Relaxed structures from a DFT study of Cl substituting for Ru at the Σ7 (321)[-111] symmetric tilt grain boundary in CsCl-type RuAl

They can include metastable forms and reference structures, such as a clean host or a free molecule. Learned potentials proposed many of the starting structures, and made any amorphous part.

A periodic cell (Al90ClRu89), relaxed in r2SCAN with the first 24 atoms held:
180
Lattice="8.6113 -6.4441 0 6.889 6.4441 0 0 0 24.3946" pbc="T T T"
Ru 3.424 -1.049 1.202
Ru 8.591 -1.049 1.202
Ru 13.757 -1.049 1.202
Al 6.037 -1.088 1.291
Al 11.203 -1.088 1.291
Al 7.759 5.356 1.291
Al 5.936 -0.895 22.916
Al 11.103 -0.895 22.916
Al 7.659 5.549 22.916
Ru 3.324 -0.909 22.984
Ru 8.491 -0.909 22.984
Ru 13.658 -0.909 22.984
Al 4.276 -3.051 24.081
Al 9.443 -3.051 24.081
Al 5.999 3.393 24.081
Ru 6.864 -3.088 24.207
Ru 12.03 -3.088 24.207
Ru 8.586 3.356 24.207
Al 7.646 -5.486 24.324
Al 4.201 0.958 24.324
Al 9.368 0.958 24.324
Ru 1.652 1.001 24.379
Ru 6.818 1.001 24.379
Ru 11.985 1.001 24.379
Ru 8.751 -5.128 2.062
Ru 5.312 1.316 2.068
Ru 10.474 1.318 2.071
Al 2.76 1.313 2.172
Al 7.928 1.314 2.176
Al 13.092 1.313 2.172
Ru 5.091 -2.879 2.697
Ru 10.259 -2.875 2.692
Al 7.678 -2.848 2.742
Al 4.235 3.598 2.748
Ru 6.813 3.565 2.699
Al 9.401 3.596 2.752
Ru 1.735 -0.543 3.606
Al 4.328 -0.543 3.62
Ru 6.901 -0.539 3.611
Al 9.496 -0.536 3.623
Ru 12.067 -0.536 3.607
Al 14.665 -0.536 3.624
Ru 6.95 -4.651 4.442
Al 9.536 -4.671 4.448
Ru 3.508 1.788 4.44
Al 6.099 1.777 4.475
Ru 8.67 1.79 4.453
Al 11.264 1.779 4.473
Ru 8.612 -2.375 5.149
Al 11.181 -2.378 5.14
Ru 3.447 -2.378 5.164
Al 6.014 -2.383 5.15
Ru 5.172 4.071 5.156
Al 7.736 4.065 5.153
Al 2.611 -0.08 5.979
Ru 5.199 -0.076 5.988
Al 7.781 -0.074 6
Ru 10.362 -0.064 5.994
Al 12.95 -0.062 5.986
Ru 6.922 6.381 5.996
Al 7.816 -4.195 6.834
Ru 10.375 -4.214 6.788
Al 4.373 2.249 6.818
Ru 6.948 2.234 6.832
Al 9.538 2.24 6.845
Ru 12.109 2.24 6.834
Al 4.316 -1.913 7.541
Al 9.481 -1.912 7.51
Ru 12.076 -1.901 7.534
Al 6.043 4.552 7.533
Ru 6.906 -1.929 7.56
Ru 8.627 4.523 7.559
Ru 3.479 0.39 8.343
Al 0.89 0.388 8.386
Al 6.064 0.357 8.363
Ru 8.647 0.396 8.39
Al 11.224 0.39 8.379
Ru 13.819 0.41 8.371
Al 11.299 -3.731 9.071
Al 6.151 -3.737 9.232
Ru 5.301 2.724 9.222
Al 7.891 2.73 9.232
Ru 8.724 -3.687 9.266
Ru 10.438 2.717 9.263
Al 12.857 -1.432 9.847
Al 2.531 -1.458 9.894
Ru 10.261 -1.467 9.932
Al 7.664 -1.44 9.903
Ru 5.142 -1.531 9.962
Ru 6.85 4.958 9.967
Al 4.431 0.797 10.574
Al 7.81 -5.52 10.691
Al 9.524 0.942 10.717
Ru 1.816 0.941 10.756
Ru 12.139 0.946 10.786
Ru 6.943 0.99 10.779
Al 11.176 3.082 11.927
Al 9.246 -3.412 11.955
Ru 8.653 3.12 12.037
Al 6.153 3.17 11.98
Ru 6.798 -3.349 12.069
Al 11.277 -0.962 12.121
Al 6.126 -0.918 12.12
Ru 13.798 -0.926 12.137
Cl 3.096 2.482 12.113
Al 7.826 5.524 12.127
Ru 8.71 -0.975 12.156
Ru 3.512 -0.941 12.16
Ru 12.08 1.048 13.406
Ru 6.905 1.08 13.413
Al 7.759 -5.412 13.508
Ru 1.752 1.016 13.46
Al 9.476 1.068 13.496
Al 4.393 0.948 13.645
Ru 5.056 -1.404 14.278
Ru 10.189 -1.338 14.315
Ru 6.771 5.064 14.286
Al 2.441 -1.337 14.374
Al 7.581 -1.314 14.358
Al 12.773 -1.297 14.398
Ru 8.695 -3.557 14.92
Ru 10.418 2.853 14.935
Al 6.119 -3.627 14.977
Al 7.854 2.829 14.991
Ru 5.272 2.872 14.988
Al 11.259 -3.609 15.143
Al 0.838 0.522 15.844
Ru 8.607 0.526 15.831
Al 11.181 0.53 15.844
Ru 13.774 0.539 15.843
Ru 3.433 0.521 15.873
Al 6.02 0.5 15.858
Al 4.254 -1.78 16.701
Ru 6.845 -1.797 16.665
Al 9.419 -1.786 16.725
Ru 12.017 -1.767 16.696
Al 5.981 4.687 16.716
Ru 8.566 4.651 16.674
Al 7.763 -4.059 17.384
Ru 10.319 -4.08 17.435
Al 4.318 2.386 17.407
Ru 6.889 2.369 17.395
Al 9.487 2.377 17.378
Ru 12.054 2.374 17.39
Ru 8.589 -6.362 18.23
Al 2.559 0.064 18.24
Ru 5.144 0.068 18.233
Al 7.727 0.07 18.22
Ru 10.307 0.077 18.227
Al 12.898 0.084 18.234
Ru 3.392 -2.235 19.063
Al 5.962 -2.236 19.06
Ru 8.555 -2.231 19.073
Al 11.129 -2.232 19.07
Ru 5.117 4.215 19.074
Al 7.685 4.211 19.061
Ru 6.874 -4.507 19.788
Al 9.46 -4.525 19.798
Ru 3.431 1.931 19.793
Al 6.02 1.92 19.775
Ru 8.594 1.933 19.78
Al 11.187 1.922 19.774
Ru 1.681 -0.386 20.609
Al 4.272 -0.367 20.607
Ru 6.847 -0.382 20.603
Al 9.439 -0.363 20.605
Ru 12.013 -0.379 20.607
Al 14.608 -0.361 20.606
Ru 5.057 -2.696 21.479
Al 7.624 -2.709 21.466
Ru 10.224 -2.693 21.484
Al 4.18 3.736 21.465
Ru 6.779 3.748 21.479
Al 9.348 3.735 21.46
Al 2.628 1.49 22.107
Al 7.796 1.49 22.102
Al 12.96 1.49 22.106
Ru 8.635 -4.945 22.188
Ru 5.194 1.498 22.183
Ru 10.358 1.499 22.18

A periodic cell (Al90ClRu89), relaxed in r2SCAN with the first 24 atoms held:
180
Lattice="8.6113 -6.4441 0 6.889 6.4441 0 0 0 24.3946" pbc="T T T"
Ru 3.424 -1.049 1.202
Ru 8.591 -1.049 1.202
Ru 13.757 -1.049 1.202
Al 6.037 -1.088 1.291
Al 11.203 -1.088 1.291
Al 7.759 5.356 1.291
Al 5.936 -0.895 22.916
Al 11.103 -0.895 22.916
Al 7.659 5.549 22.916
Ru 3.324 -0.909 22.984
Ru 8.491 -0.909 22.984
Ru 13.658 -0.909 22.984
Al 4.276 -3.051 24.081
Al 9.443 -3.051 24.081
Al 5.999 3.393 24.081
Ru 6.864 -3.088 24.207
Ru 12.03 -3.088 24.207
Ru 8.586 3.356 24.207
Al 7.646 -5.486 24.324
Al 4.201 0.958 24.324
Al 9.368 0.958 24.324
Ru 1.652 1.001 24.379
Ru 6.818 1.001 24.379
Ru 11.985 1.001 24.379
Ru 8.757 -5.142 2.071
Ru 5.316 1.307 2.07
Ru 10.477 1.305 2.07
Al 2.764 1.3 2.179
Al 7.93 1.306 2.177
Al 13.094 1.301 2.173
Ru 5.103 -2.888 2.695
Al 7.688 -2.858 2.745
Ru 10.269 -2.891 2.69
Ru 6.825 3.557 2.699
Al 4.246 3.588 2.751
Al 9.413 3.588 2.752
Ru 1.747 -0.555 3.618
Al 4.339 -0.556 3.623
Ru 6.91 -0.551 3.612
Al 9.507 -0.555 3.622
Ru 12.079 -0.555 3.613
Al 14.674 -0.557 3.63
Ru 6.961 -4.676 4.437
Ru 3.522 1.77 4.449
Ru 8.686 1.771 4.448
Al 9.551 -4.688 4.469
Al 6.111 1.761 4.476
Al 11.274 1.762 4.47
Al 6.027 -2.399 5.144
Al 11.191 -2.4 5.139
Ru 3.459 -2.39 5.167
Ru 8.627 -2.39 5.156
Ru 5.183 4.05 5.17
Al 7.749 4.042 5.153
Al 2.628 -0.091 6.008
Ru 5.205 -0.091 6.001
Al 7.788 -0.094 5.995
Ru 10.375 -0.089 5.994
Al 12.961 -0.087 5.994
Ru 6.936 6.347 6.008
Al 7.818 -4.228 6.799
Ru 10.4 -4.227 6.818
Al 4.387 2.211 6.844
Ru 6.96 2.216 6.835
Al 9.554 2.226 6.833
Ru 12.122 2.224 6.822
Al 9.49 -1.931 7.535
Ru 12.086 -1.945 7.541
Al 4.323 -1.929 7.557
Ru 6.909 -1.945 7.553
Al 6.052 4.501 7.568
Ru 8.635 4.498 7.567
Al 0.925 0.361 8.409
Ru 3.488 0.368 8.396
Al 6.069 0.351 8.377
Ru 8.667 0.381 8.37
Al 11.258 0.376 8.36
Ru 13.842 0.369 8.374
Al 6.131 -3.755 9.228
Ru 8.68 -3.768 9.169
Al 11.302 -3.75 9.205
Al 7.872 2.704 9.235
Ru 10.437 2.682 9.247
Ru 5.276 2.671 9.257
Al 2.574 -1.494 9.91
Al 7.741 -1.485 9.874
Ru 10.361 -1.463 9.91
Al 12.915 -1.507 9.871
Ru 5.176 -1.513 9.962
Ru 6.903 4.943 9.978
Al 7.852 -5.552 10.7
Al 4.427 0.836 10.71
Al 9.585 0.879 10.709
Ru 1.877 0.882 10.802
Ru 7.029 0.893 10.755
Ru 12.185 0.875 10.763
Al 9.395 -3.197 11.427
Al 6.105 3.047 11.809
Al 11.245 3.04 11.775
Ru 3.56 3.096 11.829
Ru 6.914 -3.362 11.991
Ru 8.664 3.058 11.961
Al 6.157 -0.958 12.119
Al 11.291 -0.993 12.113
Ru 3.538 -1.07 12.236
Ru 8.697 -0.97 12.206
Ru 13.882 -0.997 12.181
Al 7.88 5.452 12.154
Cl 10.324 -4.555 13.028
Ru 12.004 1.044 13.384
Ru 6.936 1.058 13.393
Al 7.571 -5.375 13.492
Al 4.393 1.076 13.473
Al 9.452 1.106 13.507
Ru 5.028 -1.304 14.274
Ru 10.183 -1.27 14.316
Ru 6.705 5.092 14.292
Al 2.376 -1.329 14.403
Al 7.573 -1.309 14.383
Al 12.706 -1.286 14.384
Ru 8.662 -3.575 14.86
Ru 5.199 2.894 14.909
Ru 10.384 2.889 14.924
Al 6.057 -3.597 14.975
Al 7.799 2.838 15.001
Al 11.278 -3.524 15.2
Ru 3.431 0.548 15.803
Ru 8.594 0.549 15.844
Ru 13.765 0.54 15.828
Al 6.011 0.559 15.828
Al 11.168 0.574 15.848
Al 0.815 0.531 15.881
Al 4.237 -1.77 16.689
Ru 6.834 -1.781 16.652
Al 9.406 -1.779 16.699
Ru 12.009 -1.723 16.711
Al 5.958 4.679 16.726
Ru 8.539 4.677 16.671
Ru 10.307 -4.072 17.416
Al 7.748 -4.049 17.358
Al 4.309 2.405 17.388
Ru 6.871 2.384 17.398
Al 9.472 2.406 17.374
Ru 12.039 2.39 17.394
Ru 8.57 -6.353 18.24
Al 2.548 0.081 18.216
Ru 5.13 0.087 18.21
Al 7.707 0.078 18.219
Ru 10.29 0.091 18.224
Al 12.887 0.109 18.238
Al 5.953 -2.216 19.048
Ru 3.382 -2.218 19.058
Ru 8.546 -2.224 19.056
Al 11.114 -2.223 19.069
Ru 5.101 4.226 19.076
Al 7.673 4.221 19.062
Ru 6.868 -4.493 19.781
Al 9.454 -4.512 19.791
Ru 3.422 1.941 19.785
Al 6.008 1.927 19.774
Ru 8.586 1.943 19.778
Al 11.177 1.933 19.773
Ru 1.674 -0.375 20.602
Al 4.267 -0.354 20.597
Ru 6.837 -0.372 20.598
Al 9.429 -0.357 20.601
Ru 12.005 -0.372 20.606
Al 14.598 -0.352 20.611
Ru 5.05 -2.686 21.474
Al 7.62 -2.699 21.457
Ru 10.217 -2.686 21.482
Al 4.173 3.739 21.464
Al 9.342 3.741 21.455
Ru 6.773 3.754 21.478
Al 2.624 1.494 22.103
Al 7.791 1.493 22.1
Al 12.958 1.498 22.102
Ru 8.633 -4.939 22.187
Ru 5.189 1.503 22.184
Ru 10.355 1.505 22.181

A periodic cell (Al90ClRu89), relaxed in r2SCAN with the first 24 atoms held:
180
Lattice="8.6113 -6.4441 0 6.889 6.4441 0 0 0 24.3946" pbc="T T T"
Ru 3.424 -1.049 1.202
Ru 8.591 -1.049 1.202
Ru 13.757 -1.049 1.202
Al 6.037 -1.088 1.291
Al 11.203 -1.088 1.291
Al 7.759 5.356 1.291
Al 5.936 -0.895 22.916
Al 11.103 -0.895 22.916
Al 7.659 5.549 22.916
Ru 3.324 -0.909 22.984
Ru 8.491 -0.909 22.984
Ru 13.658 -0.909 22.984
Al 4.276 -3.051 24.081
Al 9.443 -3.051 24.081
Al 5.999 3.393 24.081
Ru 6.864 -3.088 24.207
Ru 12.03 -3.088 24.207
Ru 8.586 3.356 24.207
Al 7.646 -5.486 24.324
Al 4.201 0.958 24.324
Al 9.368 0.958 24.324
Ru 1.652 1.001 24.379
Ru 6.818 1.001 24.379
Ru 11.985 1.001 24.379
Ru 8.756 -5.141 2.072
Ru 5.313 1.3 2.072
Ru 10.48 1.304 2.073
Al 2.761 1.297 2.179
Al 7.93 1.295 2.183
Al 13.095 1.301 2.178
Ru 5.103 -2.891 2.7
Ru 10.269 -2.893 2.697
Al 4.244 3.584 2.748
Ru 6.824 3.551 2.695
Al 9.412 3.584 2.75
Al 7.69 -2.858 2.751
Ru 1.743 -0.561 3.614
Al 4.338 -0.563 3.627
Ru 6.91 -0.561 3.619
Al 9.504 -0.561 3.626
Ru 12.076 -0.559 3.613
Al 14.671 -0.562 3.624
Ru 6.964 -4.678 4.447
Ru 3.522 1.762 4.447
Al 9.555 -4.691 4.474
Al 6.111 1.753 4.475
Ru 8.688 1.764 4.454
Al 11.278 1.754 4.477
Al 11.19 -2.411 5.143
Al 7.747 4.036 5.149
Ru 3.46 -2.403 5.168
Al 6.031 -2.406 5.165
Ru 8.628 -2.4 5.169
Ru 5.181 4.043 5.163
Al 2.623 -0.102 5.995
Ru 5.21 -0.099 6.003
Al 7.789 -0.106 6.003
Ru 10.374 -0.101 6.002
Al 12.957 -0.098 5.991
Ru 6.928 6.343 5.996
Al 7.826 -4.229 6.826
Ru 10.402 -4.24 6.832
Al 4.387 2.207 6.835
Ru 6.959 2.205 6.834
Al 9.554 2.207 6.844
Ru 12.125 2.208 6.838
Ru 12.084 -1.958 7.538
Al 6.052 4.502 7.548
Ru 6.922 -1.954 7.588
Al 4.33 -1.946 7.551
Al 9.497 -1.947 7.561
Ru 8.638 4.484 7.555
Al 0.903 0.336 8.373
Al 6.08 0.342 8.385
Al 11.243 0.349 8.377
Ru 3.499 0.355 8.373
Ru 8.665 0.355 8.379
Ru 13.83 0.363 8.368
Al 6.151 -3.766 9.247
Ru 8.705 -3.788 9.229
Al 11.325 -3.762 9.222
Ru 5.292 2.67 9.234
Al 7.883 2.683 9.241
Ru 10.45 2.675 9.258
Al 2.55 -1.515 9.876
Al 7.768 -1.517 9.948
Ru 10.364 -1.511 9.948
Al 12.904 -1.506 9.853
Ru 5.167 -1.52 9.96
Ru 6.881 4.923 9.959
Al 7.838 -5.602 10.704
Ru 1.852 0.866 10.743
Al 4.423 0.87 10.683
Al 9.578 0.869 10.694
Ru 7.024 0.874 10.765
Ru 12.185 0.879 10.775
Al 9.515 -3.38 11.64
Al 6.101 3.038 11.848
Ru 3.506 3.057 11.85
Al 11.252 3.065 11.809
Ru 6.942 -3.394 12.035
Ru 8.655 3.143 11.977
Al 6.104 -0.972 12.113
Al 7.764 5.511 12.122
Ru 13.702 -1.071 12.182
Ru 3.471 -0.99 12.155
Ru 8.675 -0.944 12.238
Al 11.218 -0.948 12.151
Ru 1.729 1.102 13.358
Ru 6.9 1.053 13.415
Ru 12.077 1.071 13.394
Al 9.447 1.181 13.419
Al 7.746 -5.412 13.498
Al 4.287 1.103 13.453
Cl 9.85 -1.721 14.19
Ru 4.953 -1.302 14.267
Ru 6.78 5.148 14.291
Al 2.38 -1.289 14.363
Al 7.409 -1.295 14.36
Al 12.818 -1.212 14.46
Ru 8.619 -3.583 14.943
Ru 5.182 2.932 14.867
Ru 10.394 2.887 14.903
Al 11.29 -3.683 15.044
Al 6.056 -3.583 14.99
Al 7.79 2.869 14.964
Ru 3.429 0.532 15.82
Al 0.841 0.559 15.834
Al 5.974 0.58 15.819
Ru 8.579 0.566 15.811
Al 11.208 0.637 15.867
Ru 13.778 0.598 15.853
Al 4.223 -1.76 16.699
Ru 11.978 -1.751 16.699
Ru 6.823 -1.745 16.653
Al 5.967 4.696 16.679
Ru 8.548 4.682 16.66
Al 9.338 -1.769 16.813
Al 7.75 -4.026 17.402
Ru 10.325 -4.021 17.385
Al 4.318 2.394 17.359
Ru 6.876 2.391 17.369
Al 9.476 2.411 17.365
Ru 12.046 2.427 17.414
Ru 8.585 -6.341 18.22
Al 2.549 0.098 18.213
Ru 5.126 0.098 18.213
Al 7.714 0.097 18.225
Ru 10.303 0.091 18.186
Al 12.893 0.118 18.232
Ru 5.105 4.227 19.034
Al 7.669 4.227 19.043
Ru 3.375 -2.211 19.063
Al 5.946 -2.202 19.069
Ru 8.53 -2.216 19.11
Al 11.104 -2.212 19.097
Ru 6.865 -4.488 19.792
Al 9.457 -4.512 19.778
Ru 3.419 1.946 19.78
Al 6.009 1.942 19.759
Al 11.173 1.933 19.773
Ru 8.587 1.952 19.775
Ru 1.674 -0.37 20.599
Ru 6.84 -0.362 20.604
Ru 12.008 -0.366 20.606
Al 14.595 -0.356 20.593
Al 4.267 -0.347 20.598
Al 9.439 -0.339 20.597
Al 4.178 3.749 21.443
Ru 5.044 -2.683 21.479
Al 7.609 -2.705 21.485
Ru 10.214 -2.687 21.486
Al 9.337 3.745 21.458
Ru 6.769 3.761 21.461
Al 2.628 1.498 22.102
Al 7.79 1.502 22.101
Al 12.955 1.496 22.106
Ru 8.635 -4.944 22.185
Ru 5.189 1.508 22.179
Ru 10.351 1.511 22.183

A periodic cell (Al90ClRu89), relaxed in r2SCAN with the first 24 atoms held:
180
Lattice="8.6113 -6.4441 0 6.889 6.4441 0 0 0 24.3946" pbc="T T T"
Ru 3.424 -1.049 1.202
Ru 8.591 -1.049 1.202
Ru 13.757 -1.049 1.202
Al 6.037 -1.088 1.291
Al 11.203 -1.088 1.291
Al 7.759 5.356 1.291
Al 5.936 -0.895 22.916
Al 11.103 -0.895 22.916
Al 7.659 5.549 22.916
Ru 3.324 -0.909 22.984
Ru 8.491 -0.909 22.984
Ru 13.658 -0.909 22.984
Al 4.276 -3.051 24.081
Al 9.443 -3.051 24.081
Al 5.999 3.393 24.081
Ru 6.864 -3.088 24.207
Ru 12.03 -3.088 24.207
Ru 8.586 3.356 24.207
Al 7.646 -5.486 24.324
Al 4.201 0.958 24.324
Al 9.368 0.958 24.324
Ru 1.652 1.001 24.379
Ru 6.818 1.001 24.379
Ru 11.985 1.001 24.379
Ru 8.751 -5.117 2.064
Ru 5.308 1.325 2.067
Ru 10.473 1.327 2.071
Al 2.757 1.319 2.178
Al 7.924 1.32 2.18
Al 13.092 1.326 2.177
Ru 5.085 -2.865 2.708
Ru 10.252 -2.865 2.7
Ru 6.806 3.576 2.705
Al 7.674 -2.833 2.76
Al 4.227 3.604 2.753
Al 9.395 3.606 2.76
Ru 1.727 -0.529 3.617
Al 4.323 -0.524 3.635
Ru 6.89 -0.525 3.62
Al 9.485 -0.528 3.629
Ru 12.059 -0.524 3.61
Al 14.655 -0.524 3.621
Al 9.533 -4.653 4.462
Ru 6.945 -4.633 4.455
Ru 3.498 1.802 4.452
Al 6.086 1.788 4.478
Ru 8.662 1.804 4.458
Al 11.254 1.794 4.477
Al 11.167 -2.366 5.148
Ru 3.436 -2.358 5.171
Al 6.006 -2.359 5.17
Ru 8.605 -2.364 5.173
Ru 5.156 4.085 5.158
Al 7.725 4.078 5.16
Al 2.606 -0.056 6.014
Al 7.765 -0.056 6.007
Ru 5.187 -0.05 6.016
Ru 10.348 -0.048 6
Al 12.943 -0.033 5.986
Ru 6.907 6.398 5.99
Ru 10.368 -4.205 6.82
Al 4.364 2.262 6.849
Ru 6.925 2.253 6.839
Ru 12.096 2.258 6.835
Al 7.809 -4.18 6.871
Al 9.524 2.269 6.853
Al 4.31 -1.891 7.538
Al 9.477 -1.899 7.538
Ru 12.078 -1.857 7.525
Al 6.029 4.557 7.517
Ru 6.91 -1.905 7.578
Ru 8.611 4.555 7.57
Al 0.864 0.39 8.362
Ru 3.472 0.404 8.445
Al 6.049 0.41 8.403
Ru 8.635 0.419 8.394
Al 11.21 0.42 8.376
Ru 13.811 0.412 8.394
Al 11.344 -3.656 9.029
Al 6.134 -3.692 9.223
Al 7.863 2.745 9.21
Ru 8.727 -3.695 9.348
Ru 5.246 2.778 9.302
Ru 10.45 2.76 9.265
Al 2.45 -1.49 9.892
Al 7.635 -1.437 9.891
Ru 10.251 -1.407 9.934
Al 12.763 -1.401 9.889
Ru 5.086 -1.466 9.965
Ru 6.763 4.963 9.966
Al 7.621 -5.453 10.705
Al 4.434 0.985 10.732
Al 9.508 1.028 10.705
Ru 6.97 1.029 10.803
Ru 12.057 1.019 10.803
Cl 10.291 -4.509 11.175
Ru 6.878 -3.328 12.123
Ru 3.492 -0.911 12.061
Al 6.109 -0.91 12.11
Ru 8.639 -0.868 12.071
Al 11.229 -0.883 12.13
Ru 13.846 -0.93 12.1
Ru 8.61 3.108 12.126
Al 7.843 5.519 12.088
Al 6.045 3.104 12.223
Al 11.198 3.138 12.212
Ru 3.478 3.213 12.313
Al 9.359 -3.092 12.776
Ru 1.807 1.005 13.421
Ru 6.955 1.021 13.436
Ru 12.119 1.023 13.435
Al 7.791 -5.422 13.516
Al 4.363 0.993 13.512
Al 9.519 1.016 13.506
Al 2.493 -1.365 14.32
Ru 5.092 -1.395 14.259
Ru 10.29 -1.334 14.328
Ru 6.824 5.069 14.259
Al 7.668 -1.356 14.352
Al 12.825 -1.361 14.359
Ru 5.23 2.823 14.938
Ru 10.394 2.825 14.937
Al 6.078 -3.627 14.998
Ru 8.621 -3.633 15.047
Al 11.247 -3.618 15.012
Al 7.824 2.825 14.974
Al 0.863 0.5 15.814
Ru 3.429 0.509 15.822
Al 6.006 0.493 15.831
Ru 8.604 0.52 15.841
Ru 13.78 0.508 15.842
Al 11.195 0.521 15.855
Ru 8.572 4.639 16.648
Al 4.258 -1.789 16.668
Ru 6.843 -1.799 16.661
Al 9.424 -1.789 16.692
Ru 12.023 -1.801 16.679
Al 5.987 4.644 16.667
Al 7.746 -4.081 17.428
Ru 10.331 -4.085 17.406
Al 4.32 2.358 17.373
Ru 6.888 2.359 17.384
Al 9.486 2.371 17.38
Ru 12.049 2.366 17.4
Ru 8.595 -6.388 18.215
Al 2.565 0.059 18.209
Ru 5.142 0.061 18.216
Al 7.726 0.06 18.219
Ru 10.311 0.063 18.225
Al 12.899 0.065 18.224
Ru 3.399 -2.238 19.05
Al 7.693 4.197 19.047
Al 5.971 -2.243 19.057
Ru 8.566 -2.235 19.064
Al 11.135 -2.244 19.064
Ru 5.123 4.202 19.052
Ru 6.876 -4.524 19.795
Al 9.465 -4.533 19.778
Ru 3.438 1.922 19.781
Al 6.027 1.913 19.768
Ru 8.602 1.923 19.779
Al 11.189 1.914 19.776
Ru 1.686 -0.392 20.595
Al 4.276 -0.375 20.602
Ru 6.851 -0.388 20.6
Al 9.445 -0.371 20.604
Ru 12.02 -0.391 20.601
Al 14.612 -0.375 20.598
Ru 5.063 -2.699 21.477
Al 7.631 -2.713 21.459
Ru 10.23 -2.702 21.481
Al 4.188 3.733 21.455
Ru 6.786 3.744 21.474
Al 9.355 3.733 21.452
Al 2.63 1.483 22.1
Al 7.796 1.487 22.1
Al 12.96 1.485 22.108
Ru 8.639 -4.951 22.181
Ru 5.196 1.495 22.18
Ru 10.358 1.495 22.181
